Relaxed point defects in CuCdAlS3 (Cm)

Each is one defect in a periodic cell, named by the atoms that it adds and removes. Nearby atoms may have rearranged, and its site needn't be the most stable one. Unless it was free, the lattice is the bulk crystal's, which may come from another functional.

K in place of one Al atom (Al7Cd8Cu8KS24, charge -2), loosely relaxed in r2SCAN:
48
Lattice="2.3575 7.668 -5.0035 2.3575 -7.668 -5.0035 -10.4536 0 -4.975" pbc="T T T"
S -2.946 -1.85 -11.899
S -2.945 1.844 -11.901
Al -5.168 -1.903 -11.812
Al -5.168 1.897 -11.813
K 0.561 -0.002 -11.381
S -5.834 -3.86 -10.727
S -5.834 3.856 -10.729
S -5.851 -0.003 -10.649
Cu -8.059 -3.865 -9.976
Cu -8.058 3.861 -9.976
Cu -1.76 -2.055 -9.926
Cu -1.762 2.046 -9.928
S -8.569 -1.934 -8.9
S -2.061 -0.003 -8.945
S -8.568 1.93 -8.898
S -8.426 -5.793 -8.821
S -2.187 -3.967 -8.771
S -2.187 3.96 -8.772
S -8.426 5.79 -8.821
Cd -4.63 -3.954 -8.445
Cd 1.938 -2.034 -8.394
Cd -4.514 -0.002 -8.42
Cd 1.937 2.03 -8.392
Cd -4.632 3.951 -8.446
S -5.34 -1.975 -7.08
S 1.154 -0.003 -7.065
S -5.34 1.97 -7.082
S 1.095 -3.88 -6.898
Al -7.568 -1.911 -6.931
Al -1.088 -0.002 -6.942
Al -7.568 1.907 -6.929
S 1.094 3.877 -6.896
Al -1.148 -3.729 -6.796
Al -1.15 3.721 -6.796
S -1.787 -1.786 -5.762
S -8.185 -0.002 -5.776
S -1.791 1.78 -5.76
S -1.91 -5.094 -5.275
S -1.909 5.088 -5.278
Cu -4.035 -1.928 -5.153
Cu -4.041 1.921 -5.155
Cu 2.335 -0.002 -5.065
S -4.569 -0.004 -4.191
Cd -6.894 -0.003 -3.543
Cd -0.633 -1.848 -3.438
Cd -0.633 1.845 -3.439
S -1.248 -0.001 -1.962
Cu 0.041 -0.002 -0.125

K in place of one Al atom (Al7Cd8Cu8KS24), relaxed in r2SCAN:
48
Lattice="2.3575 7.668 -5.0035 2.3575 -7.668 -5.0035 -10.4536 0 -4.975" pbc="T T T"
Cu -5.277 -0.002 -14.469
S -2.865 -1.849 -11.872
S -2.866 1.847 -11.878
Al -5.11 -1.889 -11.758
Al -5.112 1.885 -11.761
K -0.103 0.012 -11.24
S -5.806 -3.818 -10.654
S -5.807 3.814 -10.655
S -5.852 -0.002 -10.626
Cu -8.027 -3.766 -9.926
Cu -8.029 3.765 -9.925
Cu -1.762 -2.142 -9.845
Cu -1.774 2.148 -9.849
S -2.099 0.004 -8.962
S -8.382 -5.715 -8.773
S -2.146 -4.073 -8.764
S -2.152 4.077 -8.761
S -8.381 5.711 -8.77
Cd -4.578 -3.908 -8.39
Cd -4.528 -0.001 -8.418
Cd -4.584 3.905 -8.387
Cd 1.97 -2.034 -8.311
Cd 1.97 2.035 -8.313
S -5.382 -1.939 -7.047
Al -1.051 0.004 -7.009
S 1.189 0.002 -7.028
S -5.382 1.935 -7.043
S 1.161 -3.966 -6.856
Al -7.614 -1.975 -6.897
Al -7.614 1.969 -6.894
S 1.161 3.968 -6.854
Al -1.084 -3.822 -6.797
Al -1.085 3.831 -6.796
S -1.763 -1.832 -5.918
S -1.763 1.84 -5.916
S -8.15 -0.003 -5.747
Cu -4.001 -1.936 -5.254
Cu -3.998 1.938 -5.253
S -1.851 -5.118 -5.218
S -1.843 5.137 -5.221
Cu 2.343 0 -5.023
S -4.071 0.001 -4.131
S 1.773 -1.885 -3.855
S 1.772 1.884 -3.852
Cd -0.774 -1.923 -3.573
Cd -0.774 1.918 -3.569
Cd -6.895 -0.005 -3.55
S -2.372 -0.002 -2.836

K in place of one Al atom (Al7Cd8Cu8KS24, charge +2, atomic moments summing to 1.7 μB), relaxed in r2SCAN:
48
Lattice="2.3575 7.668 -5.0035 2.3575 -7.668 -5.0035 -10.4536 0 -4.975" pbc="T T T"
Cu -5.609 0.007 -14.599
Cd -3.243 0.004 -13.386
S -2.974 -1.947 -11.819
K -0.498 -0.005 -11.817
S -2.976 1.95 -11.815
Al -5.224 -1.966 -11.7
Al -5.225 1.97 -11.697
S -5.835 -3.886 -10.6
S -5.834 0.001 -10.615
S -5.832 3.892 -10.597
Cu -8.062 -3.821 -9.957
Cu -8.063 -0.003 -9.954
Cu -8.058 3.832 -9.952
Cu -1.661 -2.129 -9.807
Cu -1.647 2.114 -9.809
S -2.028 -0.006 -8.943
S -2.115 -4.069 -8.762
S -8.539 -1.916 -8.837
S -8.529 1.921 -8.84
S -2.101 4.062 -8.776
S -8.469 -5.698 -8.733
S -8.473 5.709 -8.736
Cd -4.566 -3.867 -8.368
Cd -4.488 0.002 -8.446
Cd -4.552 3.877 -8.373
Cd 1.857 -2.005 -8.333
Cd 1.863 2.005 -8.32
S -5.314 -1.889 -6.973
Al -1.001 -0.01 -6.964
S 1.222 -0.004 -6.955
S -5.308 1.896 -6.976
S 1.192 -3.996 -6.908
Al -7.559 -1.944 -6.853
Al -7.554 1.952 -6.853
S 1.192 3.995 -6.901
Al -1.041 -3.904 -6.783
Al -1.041 3.895 -6.79
S -1.64 -1.907 -5.88
S -1.643 1.894 -5.885
S -8.333 0.005 -5.835
S -1.796 -5.414 -5.379
S -1.81 5.396 -5.385
Cu -3.864 -1.963 -5.214
Cu -3.857 1.979 -5.221
S -3.65 0.009 -4.188
Cd -0.577 -1.875 -3.541
Cd -0.568 1.881 -3.547
S -2.183 0.003 -2.751

K in place of one Al atom (Al7Cd8Cu8KS24, charge -1, atomic moments summing to 0.9 μB), relaxed in r2SCAN:
48
Lattice="2.3575 7.668 -5.0035 2.3575 -7.668 -5.0035 -10.4536 0 -4.975" pbc="T T T"
S -2.934 -1.864 -11.903
S -2.936 1.852 -11.902
Al -5.164 -1.901 -11.81
Al -5.165 1.889 -11.814
K 0.538 0.001 -11.406
S -5.833 -3.857 -10.729
S -5.851 -0.006 -10.654
S -5.832 3.843 -10.728
Cu -8.061 -3.871 -9.976
Cu -8.059 3.867 -9.973
Cu -1.76 -2.075 -9.927
Cu -1.758 2.071 -9.928
S -8.56 -1.938 -8.9
S -2.056 -0.001 -8.948
S -8.556 1.933 -8.899
S -8.422 -5.798 -8.823
S -2.189 -3.996 -8.753
S -2.187 3.995 -8.757
S -8.419 5.793 -8.819
Cd -4.65 -3.953 -8.459
Cd -4.513 -0.009 -8.452
Cd -4.647 3.938 -8.458
Cd 1.947 -2.022 -8.382
Cd 1.946 2.021 -8.376
S -5.345 -1.968 -7.094
S -5.342 1.952 -7.091
S 1.162 -0.002 -7.05
S 1.109 -3.881 -6.897
Al -7.58 -1.919 -6.925
Al -1.073 -0.003 -6.949
Al -7.579 1.906 -6.922
S 1.108 3.882 -6.894
Al -1.125 -3.748 -6.773
Al -1.125 3.747 -6.776
S -1.781 -1.787 -5.764
S -8.197 -0.007 -5.779
S -1.778 1.785 -5.765
S -1.902 -5.108 -5.263
S -1.904 5.106 -5.267
Cu -4.052 -1.93 -5.151
Cu -4.046 1.938 -5.159
Cu 2.336 -0.003 -5.055
S -4.609 0.004 -4.235
Cd -6.955 -0.006 -3.535
Cd -0.61 -1.845 -3.43
Cd -0.608 1.848 -3.431
S -1.265 0.004 -1.972
Cu 0.013 -0.002 -0.128

K in place of one Al atom (Al7Cd8Cu8KS24, charge +1, atomic moments summing to 0.8 μB), loosely relaxed in r2SCAN:
48
Lattice="2.3575 7.668 -5.0035 2.3575 -7.668 -5.0035 -10.4536 0 -4.975" pbc="T T T"
Cu -5.61 0.005 -14.59
Cd -3.245 0.005 -13.39
S -2.976 -1.945 -11.821
K -0.503 0.002 -11.806
S -2.974 1.946 -11.815
Al -5.226 -1.962 -11.698
Al -5.222 1.966 -11.694
S -5.831 -3.884 -10.597
S -5.835 0.001 -10.604
S -5.826 3.886 -10.588
Cu -8.054 -3.824 -9.951
Cu -8.063 -0.005 -9.955
Cu -8.048 3.831 -9.948
Cu -1.661 -2.111 -9.82
Cu -1.644 2.11 -9.821
S -2.041 0.002 -8.937
S -2.114 -4.038 -8.762
S -8.549 -1.922 -8.836
S -8.536 1.921 -8.842
S -2.101 4.051 -8.786
S -8.468 -5.7 -8.728
S -8.47 5.708 -8.734
Cd -4.553 -3.865 -8.358
Cd -4.485 -0.015 -8.425
Cd -4.537 3.872 -8.36
Cd 1.851 -1.996 -8.338
Cd 1.853 2.003 -8.336
S -5.319 -1.902 -6.955
Al -1.013 -0.031 -6.964
S 1.213 0.004 -6.955
S -5.317 1.893 -6.969
S 1.213 -3.99 -6.912
Al -7.562 -1.953 -6.861
Al -7.565 1.952 -6.86
S 1.193 3.978 -6.903
Al -1.023 -3.909 -6.794
Al -1.042 3.897 -6.8
S -1.641 -1.935 -5.894
S -1.653 1.887 -5.893
S -8.336 0 -5.841
S -1.787 -5.411 -5.398
S -1.799 5.403 -5.399
Cu -3.868 -1.939 -5.187
Cu -3.855 1.99 -5.211
S -3.665 0.027 -4.178
Cd -0.595 -1.875 -3.552
Cd -0.57 1.885 -3.552
S -2.156 0.012 -2.755
